Relaxed surfaces of Hf2SeTe (P-6m2)

Miller indices refer to the conventional cell with roughly a = 3.6 Å, c = 7.4 Å. A slab's termination, or an adsorbate's site, needn't be the most stable one. Unless it was free, the lattice is the bulk crystal's, which may come from another functional.

A (10-10) slab (10 Hf, 5 Se and 5 Te atoms), relaxed in r2SCAN with the first 8 atoms held:
20
Lattice="3.6273 0 0 0 7.4843 0 0 0 28.6126" pbc="T T F"
Hf 0 1.765 11.688
Hf 0 5.72 11.688
Se 0 0 13.783
Te 0 3.742 13.783
Hf 1.814 1.765 14.83
Hf 1.814 5.72 14.83
Se 1.814 0 16.924
Te 1.814 3.742 16.924
Te 0 3.742 7.261
Se 0 0 7.516
Hf 1.814 1.77 8.588
Hf 1.814 5.714 8.588
Te 1.814 3.742 10.627
Se 1.814 0 10.663
Hf 0 1.788 17.986
Hf 0 5.697 17.986
Se 0 0 19.882
Te 0 3.742 20.379
Hf 1.814 1.55 20.955
Hf 1.814 5.935 20.955

A (10-12) slab (14 Hf, 7 Se and 7 Te atoms), relaxed in r2SCAN with the first 12 atoms held:
28
Lattice="3.6273 0 0 0 9.7718 0 0 0 29.9055" pbc="T T F"
Hf 1.814 6.411 12.312
Hf 0 1.688 12.449
Se 1.814 3.713 12.781
Te 0 8.599 12.781
Hf 0 4.391 14.718
Hf 1.814 9.44 14.855
Se 0 1.693 15.187
Te 1.814 6.579 15.187
Hf 1.814 2.371 17.124
Hf 0 7.42 17.261
Te 0 4.559 17.593
Se 1.814 9.445 17.593
Te 0 2.515 7.401
Hf 1.814 0.304 7.744
Se 1.814 7.394 7.743
Hf 0 5.328 7.918
Hf 0 8.348 9.763
Hf 1.814 3.691 9.852
Te 1.814 0.866 10.413
Se 0 5.69 10.475
Hf 0 0.334 19.608
Hf 1.814 5.399 19.716
Te 1.814 2.535 20.012
Se 0 7.45 19.959
Hf 1.814 8.284 21.747
Hf 0 3.655 21.885
Se 1.814 5.561 22.465
Te 0 0.532 22.594

A (10-11) slab (10 Hf, 5 Se and 5 Te atoms), relaxed in r2SCAN with the first 8 atoms held:
20
Lattice="3.6273 0 0 1.8137 8.1169 0 0 0 28.2347" pbc="T T F"
Te 1.814 2.235 11.845
Hf 3.627 0.006 12.045
Se 1.814 5.685 13.293
Hf 3.627 3.653 13.576
Te 3.627 1.019 14.741
Hf 3.627 6.907 14.942
Se 3.627 4.47 16.19
Hf 1.814 2.437 16.472
Se 1.814 7.895 7.488
Hf 3.627 6.03 8.162
Te 3.627 3.248 8.557
Hf 1.814 1.052 9.222
Hf 1.814 4.788 10.564
Se 3.627 6.845 10.564
Te 3.627 7.922 17.665
Hf 1.814 5.668 17.932
Se 1.814 3.207 19.044
Hf 3.627 1.264 19.315
Hf 3.627 4.634 20.415
Te 1.814 6.785 20.766

A (11-20) slab (14 Hf, 7 Se and 7 Te atoms), relaxed in r2SCAN:
28
Lattice="6.2827 0 0 0 7.4843 0 0 0 25.882" pbc="T T F"
Te 6.179 3.742 7.055
Se 6.171 0 7.327
Hf 1.764 1.762 7.973
Hf 1.764 5.722 7.973
Te 3.278 3.742 9.241
Se 3.243 0 9.289
Hf 5.355 1.74 9.306
Hf 5.355 5.744 9.306
Hf 2.165 1.751 11.112
Te 0.072 3.742 11.118
Hf 2.165 5.733 11.112
Se 0.054 0 11.167
Se 3.219 0 12.941
Hf 5.302 1.784 12.941
Te 3.194 3.742 12.941
Hf 5.302 5.7 12.941
Se 0.054 0 14.715
Hf 2.165 1.751 14.77
Te 0.072 3.742 14.764
Hf 2.165 5.733 14.77
Se 3.243 0 16.593
Hf 5.355 1.74 16.576
Te 3.278 3.742 16.641
Hf 5.355 5.744 16.576
Hf 1.764 1.762 17.909
Hf 1.764 5.722 17.909
Se 6.171 0 18.555
Te 6.179 3.742 18.827

A (0001) slab (8 Hf, 4 Se and 4 Te atoms), relaxed in r2SCAN:
16
Lattice="3.6273 0 0 0 6.2827 0 0 0 29.9687" pbc="T T F"
Te 0 0.149 7.545
Hf 1.814 5.009 9.361
Hf 0 2.248 9.461
Se 0 6.256 11.176
Se 1.814 3.132 11.312
Hf 0 2.056 12.993
Hf 1.814 5.246 12.999
Te 1.814 3.128 14.978
Te 0 6.269 14.99
Hf 0 2.104 16.969
Hf 1.814 5.198 16.975
Se 0 6.274 18.657
Se 1.814 3.115 18.793
Hf 1.814 5.39 20.508
Hf 0 1.867 20.607
Te 1.814 3.291 22.423

A (21-30) slab (18 Hf, 9 Se and 9 Te atoms), relaxed in r2SCAN with the first 12 atoms held:
36
Lattice="7.4843 0 0 0 9.597 0 0 0 24.8944" pbc="T T F"
Se 0 0.686 11.062
Te 3.742 0.686 11.062
Hf 1.765 8.226 11.458
Hf 5.72 8.226 11.458
Se 0 4.113 12.249
Te 3.742 4.113 12.249
Hf 1.765 2.057 12.645
Hf 5.72 2.057 12.645
Se 0 7.541 13.437
Te 3.742 7.541 13.437
Hf 1.765 5.484 13.832
Hf 5.72 5.484 13.832
Te 3.742 0.084 7.029
Se 0 0.138 7.362
Te 3.742 3.5 8.338
Hf 1.805 8.081 8.352
Hf 5.679 8.081 8.352
Se 0 3.443 8.555
Hf 1.773 1.433 9.139
Hf 5.712 1.433 9.139
Te 3.742 6.732 9.854
Se 0 6.775 9.882
Hf 1.757 4.637 10.252
Hf 5.727 4.637 10.252
Se 0 1.43 14.693
Te 3.742 1.434 14.766
Hf 1.761 8.816 15.007
Hf 5.724 8.816 15.007
Hf 1.72 3.287 15.874
Hf 5.764 3.287 15.874
Hf 1.797 6.064 16.79
Hf 5.688 6.064 16.79
Se 0 8.104 16.975
Te 3.742 8.247 17.199
Se 0 4.258 17.717
Te 3.742 4.099 17.868

A (10-13) slab (14 Hf, 7 Se and 7 Te atoms), relaxed in r2SCAN with the first 10 atoms held:
28
Lattice="3.6273 0 0 1.8137 12.0345 0 0 0 28.4293" pbc="T T F"
Se 1.814 11.769 12.138
Hf 3.627 2.472 12.217
Te 1.814 4.522 13.115
Hf 1.814 7.392 13.361
Se 3.627 9.309 14.092
Hf 1.814 0.012 14.171
Te 3.627 2.062 15.068
Hf 3.627 4.932 15.315
Se 1.814 6.849 16.045
Hf 1.814 9.587 16.125
Hf 1.814 2.258 7.752
Se 3.627 4.45 8.041
Hf 3.627 7.117 8.513
Te 1.814 9.484 8.877
Hf 3.627 0.365 9.392
Hf 1.814 4.953 10.115
Se 1.814 2.22 10.303
Te 3.627 7.017 11.221
Hf 3.627 9.87 11.255
Te 3.627 11.622 16.983
Hf 1.814 2.447 17.29
Se 3.627 4.4 17.92
Hf 3.627 7.155 18.172
Hf 3.627 0.211 19.042
Te 1.814 9.207 19.075
Hf 1.814 4.74 19.846
Se 1.814 1.95 20.007
Te 3.627 6.375 21.157

A (20-21) slab (14 Hf, 7 Se and 7 Te atoms), relaxed in r2SCAN with the first 10 atoms held:
28
Lattice="3.6273 0 0 1.8137 15.2948 0 0 0 25.6104" pbc="T T F"
Hf 1.814 12.707 11.237
Te 1.814 3.017 11.343
Hf 3.627 0.867 11.962
Se 1.814 6.68 12.112
Hf 3.627 4.737 12.774
Te 1.814 10.342 12.88
Hf 3.627 8.192 13.499
Se 1.814 14.004 13.649
Hf 3.627 12.062 14.311
Te 3.627 2.372 14.417
Se 1.814 15.235 7.536
Te 3.627 3.692 8.018
Hf 3.627 13.491 8.484
Hf 1.814 1.526 8.944
Se 3.627 7.294 9.032
Te 3.627 10.892 9.529
Hf 1.814 5.346 9.729
Hf 1.814 8.78 10.492
Se 3.627 14.708 10.703
Se 3.627 6.017 15.103
Hf 1.814 0.124 15.241
Hf 1.814 4.151 15.728
Hf 1.814 7.584 16.257
Te 3.627 9.82 16.256
Hf 1.814 12.529 16.75
Te 1.814 2.06 17.699
Hf 1.814 15.176 17.862
Se 3.627 13.283 18.717

A (20-23) slab (16 Hf, 8 Se and 8 Te atoms), relaxed in r2SCAN with the first 12 atoms held:
32
Lattice="3.6273 0 0 1.8137 17.6883 0 0 0 25.023" pbc="T T F"
Hf 3.627 15.276 10.71
Te 1.814 17.508 10.877
Hf 1.814 10.616 11.488
Se 3.627 12.667 11.542
Hf 3.627 5.595 12.039
Te 1.814 7.827 12.206
Hf 1.814 0.935 12.817
Se 3.627 2.986 12.871
Hf 1.814 13.603 13.368
Te 3.627 15.834 13.535
Hf 3.627 8.942 14.146
Se 1.814 10.994 14.2
Se 3.627 6.045 7.55
Te 1.814 1.178 7.741
Hf 1.814 4.033 7.892
Hf 1.814 16.705 8.295
Se 1.814 14.094 8.736
Hf 3.627 12.127 9.063
Te 3.627 9.355 9.222
Hf 1.814 7.061 9.428
Hf 3.627 2.54 10.024
Se 1.814 4.568 10.38
Hf 1.814 3.928 14.82
Te 3.627 6.182 14.859
Hf 1.814 17.007 15.334
Se 1.814 1.272 15.598
Hf 3.627 12.085 15.796
Te 1.814 14.189 16.372
Hf 1.814 7.539 16.555
Se 3.627 9.487 16.875
Hf 3.627 2.69 17.05
Te 1.814 4.757 17.751

A (11-22) slab (14 Hf, 7 Se and 7 Te atoms), relaxed in r2SCAN:
28
Lattice="6.2827 0 0 0 8.317 0 0 0 26.3318" pbc="T T F"
Hf 1.635 4.919 7.917
Te 3.199 2.571 7.975
Se 6.204 6.848 8.224
Hf 5.333 4.361 9.238
Hf 2.086 8.231 9.162
Te 6.266 1.759 9.748
Se 3.163 5.938 9.911
Hf 2.12 3.556 10.713
Hf 5.264 7.508 10.717
Te 3.199 1.009 11.516
Se 0.059 5.162 11.591
Hf 2.167 6.743 12.319
Hf 5.322 2.77 12.352
Te 0.065 0.204 13.166
Se 3.207 4.362 13.166
Hf 2.167 1.981 14.013
Hf 5.322 5.954 13.98
Se 0.059 3.562 14.741
Te 3.199 7.715 14.816
Hf 5.264 1.216 15.615
Hf 2.12 5.168 15.619
Se 3.163 2.787 16.421
Te 6.266 6.965 16.584
Hf 5.333 4.363 17.094
Hf 2.086 0.493 17.17
Se 6.204 1.876 18.108
Hf 1.635 3.805 18.415
Te 3.199 6.153 18.357

A (11-24) slab (16 Hf, 8 Se and 8 Te atoms), relaxed in r2SCAN:
32
Lattice="6.2827 0 0 0 10.4233 0 0 0 24.2641" pbc="T T F"
Te 3.169 4.023 7.272
Se 3.188 9.022 7.495
Hf 2.06 0.925 7.766
Hf 2.095 6.471 7.972
Te 6.209 2.642 8.569
Se 6.202 7.812 8.772
Hf 5.247 10.349 8.895
Hf 5.192 5.297 9.066
Hf 2.055 4.11 10.143
Hf 2.057 9.14 10.054
Te 3.152 1.437 10.224
Se 3.161 6.619 10.308
Hf 5.304 2.889 11.396
Hf 5.293 7.907 11.354
Te 0.029 0.187 11.513
Se 0.043 5.39 11.541
Se 3.184 4.096 12.723
Te 3.17 9.298 12.751
Hf 2.151 1.578 12.91
Hf 2.163 6.597 12.868
Se 0.02 2.867 13.956
Te 0.01 8.049 14.04
Hf 5.197 5.375 14.121
Hf 5.198 0.345 14.211
Hf 2.051 4.189 15.198
Hf 2.106 9.561 15.369
Se 3.061 1.674 15.493
Te 3.068 6.844 15.695
Hf 5.236 3.014 16.292
Hf 5.201 8.561 16.498
Se 0.047 0.464 16.769
Te 0.027 5.463 16.992

A (11-21) slab (28 Hf, 14 Se and 14 Te atoms), relaxed in r2SCAN:
56
Lattice="6.2827 0 0 0 15.4019 0 0 0 27.3386" pbc="T T F"
Se 6.158 15.188 7.491
Te 0.064 3.938 7.896
Te 3.064 11.4 8.023
Hf 1.582 1.559 8.341
Hf 4.583 9.006 8.413
Hf 5.157 13.278 9.049
Hf 2.136 5.632 9.091
Se 0.085 7.289 9.244
Se 3.087 14.954 9.26
Hf 5.291 1.156 9.685
Hf 2.145 8.917 9.83
Te 3.262 3.206 9.996
Te 0.006 10.884 9.975
Hf 5.345 5.162 10.549
Hf 2.145 12.808 10.606
Se 3.253 6.834 11.141
Se 0.055 14.504 11.091
Hf 2.147 0.853 11.422
Hf 5.316 8.545 11.451
Te 0.053 2.8 11.857
Te 3.212 10.502 11.912
Hf 2.17 4.706 12.347
Hf 5.302 12.399 12.364
Se 0.077 6.404 12.799
Se 3.206 14.129 12.78
Hf 5.304 0.458 13.228
Hf 2.178 8.138 13.237
Te 3.19 2.355 13.669
Te 0.074 10.056 13.669
Hf 5.304 4.253 14.111
Hf 2.178 11.975 14.102
Se 0.077 13.709 14.54
Se 3.206 5.984 14.559
Hf 2.17 0.005 14.992
Hf 5.302 7.714 14.975
Te 3.212 9.611 15.426
Te 0.053 1.911 15.482
Hf 2.147 3.858 15.917
Hf 5.316 11.568 15.887
Se 0.055 5.609 16.248
Se 3.253 13.278 16.198
Hf 2.145 7.305 16.732
Hf 5.345 14.951 16.789
Te 3.262 1.505 17.343
Te 0.006 9.229 17.363
Hf 2.145 11.196 17.508
Hf 5.291 3.555 17.653
Se 3.087 5.159 18.079
Se 0.085 12.824 18.095
Hf 2.136 14.481 18.248
Hf 5.157 6.835 18.29
Hf 4.583 11.107 18.925
Hf 1.582 3.152 18.997
Te 3.064 8.713 19.316
Te 0.064 0.773 19.442
Se 6.158 4.925 19.847
